Relaxed point defects in TlAlO2 (Pna21)

Each is one defect in a periodic cell, named by the atoms that it adds and removes. Nearby atoms may have rearranged, and its site needn't be the most stable one. Unless it was free, the lattice is the bulk crystal's, which may come from another functional.

One O vacancy (Al16O31Tl16, charge +2), loosely relaxed in r2SCAN:
63
Lattice="0 0 10.8391 -5.6968 -7.8282 5.4195 5.6968 -7.8282 5.4195" pbc="T T T"
O 1.37 -1.997 2.272
Al 0.008 -0.93 2.666
O 0.174 -0.357 4.329
O -4.229 -5.865 4.996
O -1.393 -5.832 4.991
O 1.459 -5.906 5.169
Al 0 -6.857 5.425
Al -2.835 -4.864 5.394
Tl 0.067 -2.968 5.426
Al 2.88 -4.904 5.456
O -0.141 -7.379 7.11
O -2.798 -4.421 7.092
O 2.965 -4.396 7.152
O 1.383 -9.804 7.69
O 1.382 -2.005 7.685
O -1.481 -9.774 7.864
O 4.216 -9.657 7.86
O -1.467 -2.022 7.864
Al -0.026 -8.827 8.132
Al -0.037 -1.051 8.145
Al -2.897 -10.773 8.167
Al 2.833 -10.687 8.177
Tl -2.847 -6.781 8.165
Tl -0.031 -4.821 8.153
Tl 2.615 -6.881 8.256
O 0.145 -8.32 9.816
O 0.078 -0.496 9.808
O -2.941 -11.282 9.859
O 2.779 -11.199 9.86
O -1.379 -13.681 10.432
O -1.378 -5.916 10.448
O 1.452 -5.868 10.484
Al 0.058 -14.676 10.787
Al 0.067 -6.889 10.84
Tl -0.103 -10.795 10.894
Al 5.143 -7.179 10.901
Al 2.826 -4.838 10.864
Al -2.266 -4.549 10.942
Tl 0.292 -2.804 10.921
Tl 2.69 -8.969 11.031
Tl -2.879 -8.773 10.973
O 0.005 -15.177 12.464
O 0.017 -7.378 12.521
O 2.869 -4.379 12.556
O -2.698 -4.31 12.57
O 1.394 -9.829 13.098
O -1.466 -9.758 13.221
Al 2.796 -10.824 13.536
Al -0.012 -8.818 13.542
Tl -0.18 -12.824 13.561
Al -2.874 -10.757 13.561
Tl -2.894 -6.858 13.733
Tl 2.725 -6.847 13.691
Tl -0.024 -4.92 13.652
O 2.693 -11.366 15.214
O 0.043 -8.292 15.226
O -2.984 -11.216 15.272
O -1.422 -13.614 15.863
Tl 0.252 -10.745 16.285
Tl -2.587 -8.829 16.412
Tl 3.05 -8.693 16.401
O -0.137 -15.265 17.948
Tl -0.117 -12.706 19.026

One O vacancy (Al16O31Tl16, charge +1, atomic moments summing to 0.4 μB), relaxed in r2SCAN:
63
Lattice="0 0 10.8391 -5.6968 -7.8282 5.4195 5.6968 -7.8282 5.4195" pbc="T T T"
O 1.393 -1.98 2.298
Al -0.003 -0.959 2.675
O 0.118 -0.404 4.344
O -4.242 -5.88 5.034
O -1.397 -5.84 5.015
O 1.455 -5.896 5.149
Al 0.006 -6.85 5.433
Al -2.839 -4.878 5.407
Al 2.874 -4.898 5.446
Tl 0.037 -2.948 5.455
O -0.102 -7.373 7.115
O -2.823 -4.406 7.102
O 2.959 -4.387 7.136
O 1.387 -9.804 7.715
O 1.395 -1.994 7.705
O -1.461 -9.784 7.842
O 4.23 -9.722 7.822
Al -0.022 -8.814 8.139
Al -0.027 -1.024 8.127
Al -2.884 -10.776 8.156
Al 2.829 -10.73 8.155
Tl 2.715 -6.853 8.25
Tl -2.925 -6.795 8.212
Tl -0.063 -4.877 8.192
O -2.918 -11.284 9.843
O 2.801 -11.246 9.835
O 0.091 -8.302 9.821
O 0.048 -0.478 9.794
O -1.392 -13.684 10.431
O -1.378 -5.884 10.452
O 1.46 -5.869 10.482
Al 0.03 -14.685 10.8
Al 0.054 -6.868 10.842
Tl -0.074 -10.748 10.95
Tl -2.849 -8.787 10.946
Al 2.855 -4.855 10.85
Al -2.624 -4.782 10.898
Tl 0.23 -2.862 10.907
Tl 2.758 -8.895 10.989
O -0.019 -15.189 12.482
O 0.013 -7.361 12.525
O 2.879 -4.378 12.539
O -2.773 -4.358 12.556
O 1.386 -9.819 13.144
O 4.238 -9.822 13.237
O -1.462 -9.737 13.213
Al 2.807 -10.797 13.54
Tl -0.102 -12.786 13.575
Al -2.859 -10.758 13.557
Al -0.009 -8.796 13.554
Tl -0.078 -4.918 13.636
Tl -2.933 -6.892 13.716
Tl 2.78 -6.823 13.665
O 2.738 -11.326 15.224
O 0.036 -8.282 15.237
O -2.912 -11.238 15.255
O -1.399 -13.638 15.859
Al -0.188 -14.784 16.29
Tl 0.166 -10.76 16.304
Tl -2.64 -8.821 16.418
Tl 2.989 -8.766 16.384
O -0.072 -15.231 17.942
Tl -0.082 -12.675 19.073

One Al vacancy (Al15O32Tl16, charge -3), relaxed in r2SCAN:
63
Lattice="0 0 10.8391 -5.6968 -7.8282 5.4195 5.6968 -7.8282 5.4195" pbc="T T T"
Al -0.005 -0.913 2.881
O 4.136 -5.687 4.602
O 0.057 -0.51 4.599
O -4.037 -5.946 4.668
O 1.41 -5.878 5.14
O -1.314 -5.795 5.148
Al -2.808 -4.883 5.301
Al 2.795 -4.817 5.291
Tl 0.038 -3.046 5.44
Al 0.019 -6.888 5.493
Tl 4.045 -7.923 5.565
O -3.015 -4.373 6.975
O 3.024 -4.382 6.972
O 0.008 -7.374 7.19
O 1.42 -2.103 7.527
O -1.474 -2.055 7.66
O -4.3 -9.661 7.763
O 1.424 -9.733 7.792
O -1.431 -9.804 7.887
O 4.301 -9.722 7.942
Al -2.913 -10.7 8.075
Al 2.861 -10.694 8.095
Tl 2.55 -6.923 8.104
Tl -3.138 -6.785 8.117
Al 0.01 -1.186 8.076
Al -0.03 -8.831 8.2
Tl -0.254 -4.926 8.338
O -3.129 -11.18 9.766
O 2.863 -11.227 9.775
O 0.182 -0.993 9.801
O 0.041 -8.341 9.886
O -1.394 -5.925 10.503
O 1.435 -5.941 10.511
O 4.283 -5.916 10.627
O -4.231 -5.953 10.665
Al -2.815 -4.923 10.84
Al 2.837 -4.911 10.825
Tl -2.79 -8.818 10.851
Tl 2.939 -8.821 10.897
Al 0.02 -6.901 10.89
Tl 0.105 -10.815 11.091
Tl 0.003 -3.073 11.126
O -2.721 -4.275 12.466
O 2.729 -4.298 12.469
O -0.007 -7.377 12.57
O -0.007 -15.079 12.797
O -1.454 -9.759 13.194
O 1.367 -9.8 13.19
Tl -2.969 -6.786 13.446
Al -2.835 -10.819 13.47
Al 2.772 -10.815 13.496
Tl 2.901 -6.795 13.541
Al -0.031 -8.801 13.606
Tl -0.269 -12.856 13.686
Tl -0.044 -5.031 13.705
O 2.864 -11.463 15.098
O -2.898 -11.431 15.093
O -0.011 -8.282 15.273
Tl -3.407 -8.327 16.24
Al 0.012 -14.7 16.43
Tl 0.143 -10.645 16.431
O -0.023 -15.274 18.097
Tl 0.073 -12.793 19.351

One Al vacancy (Al15O32Tl16, charge -2, atomic moments summing to 0.8 μB), relaxed in r2SCAN:
63
Lattice="0 0 10.8391 -5.6968 -7.8282 5.4195 5.6968 -7.8282 5.4195" pbc="T T T"
Al 0.007 -0.934 2.884
O -4.081 -5.921 4.622
O -0.005 -0.569 4.608
O -1.348 -5.851 5.149
O 1.423 -5.933 5.133
Al -2.819 -4.884 5.25
Al 2.742 -4.8 5.317
Al 0.009 -6.91 5.504
Tl 0.005 -3.069 5.521
Tl 4.56 -7.525 5.645
O -3.04 -4.343 6.911
O 2.96 -4.373 6.993
O 0.004 -7.393 7.202
O 1.413 -2.068 7.603
O -4.324 -9.708 7.729
O -1.482 -2.038 7.662
O -1.463 -9.821 7.825
O 1.397 -9.743 7.832
O 4.264 -9.616 7.776
Al 2.874 -10.665 8.044
Tl 2.507 -6.947 8.041
Al -2.933 -10.744 8.058
Tl -3.065 -6.715 8.059
Al -0.014 -1.16 8.092
Al -0.069 -8.85 8.216
Tl -0.238 -4.893 8.407
O 2.999 -11.235 9.708
O -3.128 -11.195 9.753
O 0.171 -0.976 9.833
O -0.036 -8.375 9.905
O -1.541 -13.433 10.059
O 1.429 -5.978 10.442
O -1.405 -5.945 10.54
O -4.26 -5.982 10.624
O 4.267 -5.94 10.608
Tl -2.809 -8.811 10.831
Al -2.839 -4.951 10.822
Al 2.819 -4.937 10.814
Tl 2.895 -8.847 10.865
Al 0.01 -6.924 10.894
Tl 0.07 -10.846 11.139
Tl -0.065 -3.084 11.161
O -2.77 -4.253 12.425
O 2.693 -4.358 12.47
O 0.042 -7.372 12.587
O 0.143 -15.035 12.881
O -1.455 -9.764 13.185
O 1.358 -9.81 13.209
Al -2.847 -10.81 13.49
Al 2.77 -10.82 13.471
Tl -2.995 -6.819 13.459
Al -0.034 -8.806 13.612
Tl 2.844 -6.837 13.553
Tl -0.107 -5.04 13.737
Tl -0.249 -12.752 13.868
O 2.878 -11.524 15.046
O -2.88 -11.411 15.126
O -0.036 -8.31 15.289
Tl -3.197 -8.515 16.225
Al -0.012 -14.737 16.42
Tl 0.152 -10.627 16.461
O -0.027 -15.254 18.108
Tl 0.083 -12.726 19.256

One Tl vacancy (Al16O32Tl15, charge -1), loosely relaxed in r2SCAN:
63
Lattice="0 0 10.8391 -5.6968 -7.8282 5.4195 5.6968 -7.8282 5.4195" pbc="T T T"
O 1.322 -2.062 2.356
Al -0.048 -1.011 2.715
O -0.027 -0.485 4.399
O -4.198 -5.951 5.075
O 1.518 -5.961 5.077
O -1.342 -5.804 5.101
Al 0.044 -6.857 5.411
Al -2.823 -4.903 5.433
Al 2.893 -4.913 5.438
Tl 0.35 -2.952 5.561
O -0.035 -7.412 7.075
O 2.838 -4.358 7.102
O -2.877 -4.333 7.09
O 1.312 -9.856 7.774
O 4.163 -9.747 7.813
O 1.34 -2.016 7.832
O -1.543 -9.684 7.915
Al 2.766 -10.782 8.128
Tl -0.485 -5.071 8.135
Al -0.061 -0.992 8.135
Al -2.906 -10.777 8.16
Al -0.041 -8.795 8.159
Tl 2.74 -6.675 8.233
O -2.898 -11.321 9.823
O 2.804 -11.319 9.798
O 0.052 -8.237 9.827
O -0.041 -0.455 9.804
O -1.338 -13.643 10.498
O -4.188 -5.954 10.512
O 1.546 -5.851 10.515
O -1.323 -5.833 10.541
Tl -2.645 -8.507 10.569
Al 0.034 -14.694 10.839
Al -2.801 -4.921 10.828
Al 2.968 -4.855 10.838
Tl 0.343 -2.979 10.757
Tl 3.07 -8.894 10.857
Al 0.115 -6.804 10.86
Tl 0.066 -10.754 11.018
O -0.022 -15.26 12.499
O 0.088 -7.336 12.536
O -2.839 -4.38 12.512
O 2.962 -4.345 12.522
O -1.504 -9.696 13.102
O 1.327 -9.816 13.231
O 4.169 -9.719 13.202
Al -2.858 -10.743 13.54
Al -0.069 -8.78 13.536
Tl 0.331 -12.978 13.638
Al 2.785 -10.743 13.554
Tl -3.079 -6.936 13.601
Tl 2.624 -6.858 13.59
Tl -0.294 -4.832 13.621
O 2.817 -11.314 15.22
O -2.791 -11.24 15.239
O -0.07 -8.274 15.215
O -1.323 -13.673 15.906
Tl 0.148 -10.715 16.235
Al 0.055 -14.706 16.267
Tl 3.088 -8.833 16.398
Tl -2.709 -8.552 16.681
O 0.034 -15.218 17.949
Tl -0.203 -12.708 19.048

One interstitial O atom (Al16O33Tl16, charge -2), relaxed in r2SCAN:
65
Lattice="0 0 10.8391 -5.6968 -7.8282 5.4195 5.6968 -7.8282 5.4195" pbc="T T T"
O 1.303 -1.971 2.585
Al -0.089 -0.953 2.882
O -0.135 -0.365 4.538
O -4.128 -6.058 4.993
O 1.506 -5.954 5.035
O -1.404 -5.8 5.148
Al 0.015 -6.807 5.43
Al 2.914 -4.933 5.367
Tl 0.343 -3.01 5.511
Al -2.841 -4.767 5.552
O -1.835 -3.417 6.467
O 2.715 -4.227 6.95
O 0.004 -7.327 7.109
O -1.547 -9.753 7.61
O 1.272 -9.72 7.755
O 1.117 -2.099 7.893
Tl 2.573 -7.031 7.958
Al -2.932 -10.758 8.07
Al 2.685 -10.697 8.098
O 4.132 -9.694 8.055
Al -0.163 -8.776 8.096
Tl -3.152 -6.784 8.107
Tl -0.235 -4.808 8.327
Al -0.148 -0.935 8.265
O -2.61 -3.705 9.532
O -2.589 -11.47 9.619
O 2.447 -11.435 9.659
O -0.206 -8.304 9.786
O -0.007 -0.507 9.969
O 1.576 -6.092 10.405
O -4.157 -5.95 10.513
O -1.299 -13.705 10.691
O -1.285 -5.873 10.725
Tl 3.159 -8.99 10.831
Al 0.096 -6.93 10.848
Al -2.743 -4.924 10.779
Al 2.846 -4.929 10.797
Tl -2.662 -8.725 10.854
Al 0.116 -14.718 10.956
Tl 0.198 -10.775 10.986
Tl 0.35 -2.931 11.047
O -2.908 -4.151 12.335
O 2.498 -4.242 12.367
O 0.158 -7.482 12.517
O 1.938 -12.443 12.578
O 0.123 -15.215 12.65
Al 2.772 -10.882 13.32
O 1.227 -9.945 13.334
O -1.671 -9.619 13.265
Tl 2.576 -6.857 13.4
Al -3.021 -10.737 13.514
Tl -0.351 -12.703 13.642
O 3.887 -9.33 13.568
Al -0.112 -8.848 13.597
Tl -0.318 -4.886 13.638
Tl -3.103 -6.702 13.662
O -2.926 -11.375 15.137
O -0.132 -8.25 15.254
Tl 3.109 -9.02 15.919
O -1.295 -13.535 16.247
Tl -2.578 -8.752 16.212
Al 0.063 -14.617 16.414
Tl 0.264 -10.844 16.403
O 0.129 -15.17 18.093
Tl -0.276 -12.697 19.266

One interstitial O atom (Al16O33Tl16, charge -1, atomic moments summing to 0.9 μB), loosely relaxed in r2SCAN:
65
Lattice="0 0 10.8391 -5.6968 -7.8282 5.4195 5.6968 -7.8282 5.4195" pbc="T T T"
O 1.304 -1.972 2.463
Al -0.09 -0.956 2.805
O -0.079 -0.444 4.493
O -4.206 -5.968 4.97
O -1.451 -5.896 5.042
O 1.44 -5.912 5.042
Al -0.006 -6.845 5.425
Al 2.866 -4.921 5.391
Al -2.841 -4.833 5.484
Tl 0.31 -2.951 5.544
O -1.809 -3.683 6.63
O 2.717 -4.298 7.022
O -0.027 -7.328 7.118
O -1.548 -9.731 7.701
O 1.286 -9.736 7.76
O 1.177 -2.054 7.831
O 4.144 -9.696 7.909
Tl 2.609 -6.982 8.004
Al -2.933 -10.755 8.101
Al 2.712 -10.706 8.097
Al -0.135 -8.774 8.127
Tl -3.113 -6.864 8.163
Al -0.115 -0.915 8.227
Tl -0.151 -4.898 8.357
O -2.789 -11.356 9.738
O 2.59 -11.347 9.721
O -0.142 -8.295 9.819
O 0.015 -0.484 9.931
O -4.178 -5.953 10.448
O 1.555 -6.068 10.498
O -1.365 -13.705 10.608
O -1.326 -5.858 10.649
Tl 3.092 -8.866 10.841
Al -2.787 -4.91 10.791
Al 2.867 -4.931 10.819
Al 0.069 -14.686 10.923
Tl 0.205 -10.797 10.937
Tl -2.612 -8.777 10.902
Al 0.059 -6.901 10.883
Tl 0.288 -2.938 11.02
O 2.687 -4.303 12.443
O -2.943 -4.238 12.403
O 0.084 -15.169 12.625
O 2.022 -12.381 12.56
O 0.041 -7.419 12.563
O 1.274 -9.87 13.212
O -1.624 -9.687 13.258
Al 2.793 -10.814 13.395
Al -3.004 -10.758 13.537
O 3.95 -9.374 13.486
Tl 2.539 -6.834 13.473
Al -0.103 -8.847 13.59
Tl -3.07 -6.752 13.637
Tl -0.298 -12.681 13.69
Tl -0.299 -4.871 13.679
O 2.98 -11.433 15.044
O -2.952 -11.355 15.183
O -0.069 -8.312 15.272
O -1.314 -13.61 16.042
Tl 3.115 -8.937 15.982
Al 0.063 -14.656 16.337
Tl -2.621 -8.783 16.252
Tl 0.26 -10.775 16.432
O 0.086 -15.152 18.031
Tl -0.248 -12.735 19.189

One interstitial Al atom (Al17O32Tl16, charge +3), loosely relaxed in r2SCAN:
65
Lattice="0 0 10.8391 -5.6968 -7.8282 5.4195 5.6968 -7.8282 5.4195" pbc="T T T"
O 1.329 -1.885 2.463
Al -0.159 -0.972 2.77
O -0.096 -0.423 4.422
O 1.527 -5.969 5.039
O -4.195 -5.923 5.074
Al 0.122 -6.914 5.328
Al -2.876 -4.84 5.316
O -1.343 -5.827 5.388
Al 2.892 -4.909 5.416
Tl 0.261 -2.915 5.423
O -0.21 -7.227 7.12
O -2.585 -4.492 7.1
O 2.779 -4.379 7.093
Al -1.366 -5.829 7.197
O 4.169 -9.76 7.694
O -1.559 -9.703 7.744
O 1.324 -9.688 7.704
O 1.339 -2.039 7.829
Al -2.935 -10.74 8.139
Al 2.721 -10.722 8.068
Al -0.122 -8.779 8.123
Tl 2.784 -6.936 8.193
Al -0.048 -0.986 8.169
Tl -3.432 -7.191 8.33
Tl 0.441 -4.47 8.695
O -2.85 -11.301 9.805
O 2.804 -11.248 9.759
O -0.084 -8.274 9.791
O -0.029 -0.478 9.869
O -4.146 -6.024 10.426
O 1.52 -5.927 10.381
O -1.334 -13.652 10.55
O -1.28 -5.805 10.693
Al 0.091 -6.881 10.841
Al -2.789 -4.938 10.838
Al 2.888 -4.884 10.846
Al 0.052 -14.678 10.876
Tl 0.137 -10.784 10.85
Tl -2.554 -8.83 10.922
Tl 2.997 -8.825 10.988
Tl 0.123 -2.716 11.126
O 0.212 -7.444 12.505
O -3.005 -4.344 12.489
O 2.689 -4.306 12.488
O 0.063 -15.195 12.581
O -1.45 -9.751 13.127
O 1.38 -9.989 13.157
O 4.216 -9.752 13.198
Tl -0.316 -4.989 13.403
Al -2.845 -10.74 13.487
Al 0.04 -8.88 13.516
Tl -3.164 -6.862 13.506
Tl 2.657 -6.781 13.549
Al 2.876 -10.821 13.56
Tl -0.247 -12.648 13.683
O -2.936 -11.358 15.134
O 2.865 -11.357 15.212
O -0.016 -8.336 15.203
O -1.316 -13.598 16.018
Tl -2.621 -8.92 16.207
Tl 2.999 -8.779 16.174
Al 0.047 -14.672 16.316
Tl 0.304 -10.857 16.38
O 0.113 -15.192 18.003
Tl -0.301 -12.721 19.084

One interstitial Al atom (Al17O32Tl16, charge +2, atomic moments summing to 0.6 μB), loosely relaxed in r2SCAN:
65
Lattice="0 0 10.8391 -5.6968 -7.8282 5.4195 5.6968 -7.8282 5.4195" pbc="T T T"
O 1.28 -1.983 2.594
Al -0.145 -0.958 2.804
O -0.085 -0.393 4.455
O 1.527 -5.975 5.047
O -4.218 -5.944 4.98
Al 0.106 -6.921 5.277
O -1.36 -5.829 5.328
Al -2.904 -4.859 5.271
Tl 0.257 -2.974 5.415
Al 2.901 -4.933 5.453
O -0.243 -7.307 7.016
O -2.667 -4.508 7.028
O 2.787 -4.38 7.122
Al -1.36 -5.832 7.151
O -1.597 -9.731 7.732
O 1.278 -9.701 7.721
O 4.112 -9.661 7.773
Al 2.703 -10.676 8.088
Al -0.165 -8.781 8.086
Al -0.03 -0.994 8.148
Al -2.953 -10.781 8.168
Tl 2.655 -6.898 8.181
Tl -3.351 -7.187 8.464
Tl 0.214 -4.386 8.797
O -0.13 -8.216 9.735
O -2.8 -11.336 9.831
O 2.782 -11.238 9.759
O -0.06 -0.5 9.849
O 1.552 -5.923 10.374
O -4.133 -5.982 10.501
O -1.332 -13.683 10.593
Tl 0.173 -10.738 10.843
Al 0.114 -6.869 10.824
O -1.241 -5.757 10.811
Al 2.903 -4.853 10.839
Al 0.058 -14.714 10.87
Tl -2.592 -8.923 10.949
Al -2.768 -4.903 10.86
Tl 3.054 -8.785 10.961
Tl 0.125 -2.671 11.169
O 0.257 -7.477 12.465
O -2.983 -4.273 12.486
O 2.672 -4.337 12.504
O 0.108 -15.23 12.563
O -1.427 -9.78 13.076
O 4.259 -9.797 13.133
O 1.401 -9.996 13.152
O -4.258 -9.75 13.213
Tl -0.364 -4.979 13.349
Al 2.89 -10.85 13.503
Al -2.835 -10.748 13.53
Al 0.051 -8.9 13.479
Tl -3.143 -6.922 13.477
Tl 2.644 -6.762 13.536
Tl -0.26 -12.708 13.633
O -0.031 -8.338 15.147
O 2.945 -11.386 15.156
O -2.729 -11.262 15.208
O -1.306 -13.583 16.032
Tl -2.627 -8.916 16.247
Tl 2.99 -8.793 16.181
Al 0.056 -14.641 16.343
Tl 0.274 -10.874 16.358
O 0.09 -15.166 18.026
Tl -0.27 -12.729 19.129

One interstitial Tl atom (Al16O32Tl17, charge +3), loosely relaxed in r2SCAN:
65
Lattice="0 0 10.8391 -5.6968 -7.8282 5.4195 5.6968 -7.8282 5.4195" pbc="T T T"
O 1.281 -2.145 2.466
Al -0.036 -1.043 2.756
O 0.016 -0.376 4.38
O -4.153 -5.893 5.032
O 1.526 -5.921 4.995
O -1.304 -5.732 5.239
Al 0.064 -6.8 5.444
Al 2.901 -4.893 5.377
Al -2.796 -4.838 5.432
Tl 0.24 -3.096 5.565
O 2.786 -4.282 7.038
O 0.085 -7.378 7.148
O -2.934 -4.237 7.115
O -1.57 -9.814 7.554
O 4.102 -9.616 7.822
Al -2.921 -10.871 8.043
O 1.293 -9.665 7.994
Al 0.106 -0.818 8.032
Al -0.282 -8.817 8.139
Al 2.76 -10.71 8.158
Tl 2.168 -7.485 8.248
Tl -3.024 -6.88 8.151
Tl -0.108 -4.881 8.382
O -2.646 -11.361 9.708
O -0.08 -0.351 9.716
O 2.886 -11.256 9.812
O -0.274 -8.248 9.79
O 1.49 -6.054 10.292
O -1.327 -5.788 10.748
Al 2.838 -4.953 10.738
Al 0.138 -14.683 10.839
Tl 0.06 -10.666 10.76
Al -2.754 -4.783 10.823
O -1.305 -13.664 10.858
Tl -2.87 -8.833 10.863
Tl 3.244 -8.811 10.866
Al 0.026 -6.885 10.892
Tl 0.316 -2.839 10.868
O 2.696 -4.461 12.417
O 0.162 -15.294 12.51
O 0.251 -7.43 12.545
O 4.392 -9.613 12.963
O -1.312 -9.838 13.211
O -4.181 -9.657 13.191
Tl -1.395 -13.698 13.349
Al -2.818 -10.706 13.534
Al 3.101 -10.623 13.527
O 1.493 -9.829 13.497
Tl 2.672 -6.785 13.497
Tl -2.839 -6.744 13.505
Al 0.028 -8.784 13.635
Tl -0.178 -4.811 13.604
Tl 0.637 -11.952 13.688
O -2.873 -11.326 15.172
O 3.196 -11.236 15.159
O -0.127 -8.257 15.305
O 1.515 -13.527 15.655
O -1.348 -13.646 15.846
Al 0.14 -14.55 16.169
Tl 3.13 -8.784 16.182
Tl -2.681 -8.708 16.175
Tl 0.065 -10.695 16.513
O 0.271 -15.023 17.864
O 2.612 -12.046 17.876
Tl -0.084 -12.809 19.083

One interstitial Tl atom (Al16O32Tl17, charge +1), loosely relaxed in r2SCAN:
65
Lattice="0 0 10.8391 -5.6968 -7.8282 5.4195 5.6968 -7.8282 5.4195" pbc="T T T"
O 1.21 -1.984 2.445
Al -0.103 -0.819 2.625
O 2.612 -3.655 4.32
O -0.138 -0.192 4.283
O -3.967 -5.857 5.029
O -1.104 -5.736 5.02
Al -2.539 -4.794 5.186
O 1.729 -6.13 5.413
Tl 0.325 -2.906 5.386
Al 0.157 -6.864 5.503
Al 2.974 -4.933 5.47
O -2.779 -4.143 6.812
O 2.976 -4.178 7.072
O -0.133 -7.393 7.152
Tl -2.965 -6.617 7.366
O 1.268 -1.865 7.615
O 1.287 -9.852 7.674
O 4.072 -9.402 7.655
Al 2.845 -10.614 7.95
O -1.576 -9.778 7.974
Al -3.026 -10.754 8.137
Al -0.142 -0.885 8.054
Al -0.099 -8.853 8.15
Tl 2.499 -6.942 8.183
Tl -0.233 -4.899 8.343
O 3.064 -11.217 9.585
O 0.128 -0.313 9.69
O 0.131 -8.313 9.799
O 2.379 -3.431 9.789
Tl -3.293 -7.897 9.91
O -1.438 -5.951 10.447
O -1.17 -13.483 10.491
O 1.403 -5.946 10.62
Al 0.192 -14.567 10.729
Tl 0.814 -11.069 10.815
Al -2.801 -4.893 10.799
Al 2.72 -4.821 10.803
Tl 3.146 -8.747 10.902
Al -0.014 -6.934 10.863
Tl 0.068 -2.726 10.875
Tl -1.692 -9.79 11.116
O 0.186 -15.11 12.396
O -2.62 -4.213 12.388
O -0.151 -7.456 12.539
O 2.828 -4.285 12.462
O 1.215 -9.906 13.196
O 4.077 -9.621 13.326
Tl -3.138 -6.979 13.38
Tl -0.343 -12.677 13.542
Al 2.742 -10.728 13.479
Tl 2.524 -6.719 13.479
Tl -0.287 -4.873 13.453
Al -3.074 -10.67 13.587
O -1.648 -9.628 13.739
Al -0.079 -8.808 13.655
O 2.742 -11.438 15.062
O 0.182 -8.254 15.288
O -1.468 -13.427 15.783
Tl 3.069 -8.619 16.097
O 1.394 -13.663 16.179
Tl 0.359 -10.779 16.213
Tl -2.472 -8.988 16.173
Al -0.166 -14.484 16.253
O -0.333 -15.13 17.861
Tl -0.326 -12.552 18.926

One interstitial Tl atom (Al16O32Tl17, charge +2, atomic moments summing to 0.9 μB), loosely relaxed in r2SCAN:
65
Lattice="0 0 10.8391 -5.6968 -7.8282 5.4195 5.6968 -7.8282 5.4195" pbc="T T T"
O 1.215 -2.169 2.535
Al -0.078 -1.028 2.751
O -0.063 -0.356 4.377
O 1.524 -5.961 4.995
O -4.15 -5.871 5.024
O -1.303 -5.749 5.165
Al 0.047 -6.831 5.416
Al 2.895 -4.92 5.381
Al -2.772 -4.831 5.402
Tl 0.304 -3.056 5.574
O 2.715 -4.266 7.008
O -5.46 -7.51 7.054
O -0.01 -7.413 7.105
O -2.848 -4.212 7.066
O -1.636 -9.777 7.601
O -1.253 -1.804 7.569
O 4.064 -9.6 7.776
O 1.206 -9.79 7.962
Al -2.965 -10.849 8.084
Al 2.734 -10.713 8.123
Al -0.289 -8.831 8.143
Tl -3.052 -6.888 8.116
Al 0.14 -0.838 8.063
Tl 2.108 -7.463 8.302
Tl -0.113 -4.892 8.332
O -2.67 -11.369 9.729
O -0.056 -0.368 9.738
O 2.905 -11.254 9.775
O -0.228 -8.232 9.79
O 1.498 -5.992 10.347
O -4.149 -5.78 10.288
O -1.306 -5.76 10.684
Al 0.147 -14.678 10.836
O -1.306 -13.679 10.788
Tl 0.132 -10.722 10.78
Al 2.857 -4.921 10.779
Al -2.754 -4.799 10.806
Tl -2.778 -8.824 10.892
Tl 3.249 -8.828 10.863
Al 0.04 -6.851 10.883
Tl 0.292 -2.852 10.891
O 2.64 -4.41 12.441
O -3.039 -4.241 12.442
O 0.199 -7.383 12.543
O -1.286 -9.849 13.148
O -4.13 -9.645 13.23
Tl -1.365 -13.689 13.394
O 1.562 -9.712 13.4
Al -2.785 -10.723 13.521
Al 3.105 -10.603 13.494
Tl 2.659 -6.793 13.467
Tl -2.858 -6.725 13.501
Al 0.044 -8.78 13.591
Tl -0.196 -4.8 13.624
Tl 0.711 -11.944 13.8
O 3.111 -11.248 15.126
O -2.795 -11.317 15.172
O -0.131 -8.283 15.269
O -1.321 -13.611 16.049
Al 0.139 -14.568 16.216
Tl -2.69 -8.719 16.158
Tl 3.103 -8.738 16.186
Tl 0.015 -10.7 16.547
O 0.313 -15.056 17.898
Tl -0.164 -12.82 19.07

O in place of one Al atom (Al15O33Tl16, charge +1), relaxed in r2SCAN:
64
Lattice="0 0 10.8391 -5.6968 -7.8282 5.4195 5.6968 -7.8282 5.4195" pbc="T T T"
Al -0.127 -0.877 2.781
O -2.384 -3.331 4.238
O -3.717 -5.92 4.336
O -0.23 -0.399 4.455
O 1.614 -6.091 5.145
Al -2.695 -4.76 5.181
Al 2.983 -5.064 5.413
Tl 0.252 -3.126 5.394
O 4.206 -6.499 5.469
O -1.264 -5.773 5.46
Al 0.134 -6.848 5.617
O 3.112 -4.335 6.959
O 0.086 -7.382 7.285
O -1.532 -2.13 7.478
O 4.198 -9.559 7.562
O 1.388 -2.084 7.554
O -1.486 -9.751 7.811
O -4.344 -9.648 7.921
Al 2.869 -10.626 8.047
O 1.346 -9.778 8.029
Al -0.089 -1.293 8.042
Al -2.883 -10.74 8.121
Tl 2.602 -6.957 8.052
Tl -3.056 -6.393 8.108
Al -0.089 -8.807 8.301
Tl -0.138 -4.754 8.608
O -2.818 -3.914 9.431
O -2.673 -11.691 9.564
O -0.172 -1.481 9.827
O -0.215 -8.372 9.999
Tl -2.754 -8.803 10.545
O 1.433 -6.021 10.467
O -4.231 -6.052 10.71
O -1.368 -5.888 10.733
Tl 2.987 -8.869 10.827
Al -2.85 -4.941 10.832
Al 2.774 -4.949 10.758
Al 0.024 -6.932 10.966
Tl 1.411 -2.228 10.981
Tl 0.072 -10.805 11.163
O -0.148 -14.367 11.463
O 2.385 -12.075 12.156
O 2.371 -3.964 12.183
O -2.91 -4.155 12.378
O 0.137 -7.334 12.674
O -0.162 -14.841 12.858
Tl -3.051 -7.02 13.063
O -1.474 -9.694 13.204
Al -2.845 -10.764 13.375
Al 2.702 -10.835 13.374
O 1.352 -9.723 13.421
Tl -0.314 -4.803 13.355
Tl 2.59 -6.914 13.522
Al -0.082 -8.758 13.7
Tl -0.236 -12.503 14.025
O -3.01 -11.428 15.012
O -0.289 -8.19 15.366
Tl 3.289 -9.022 16.099
Tl -2.634 -7.8 16.089
O -1.393 -13.59 16.216
Al -0.06 -14.718 16.445
Tl 0.134 -10.633 16.689
O -0.041 -15.351 18.112
Tl 0.004 -12.981 19.394
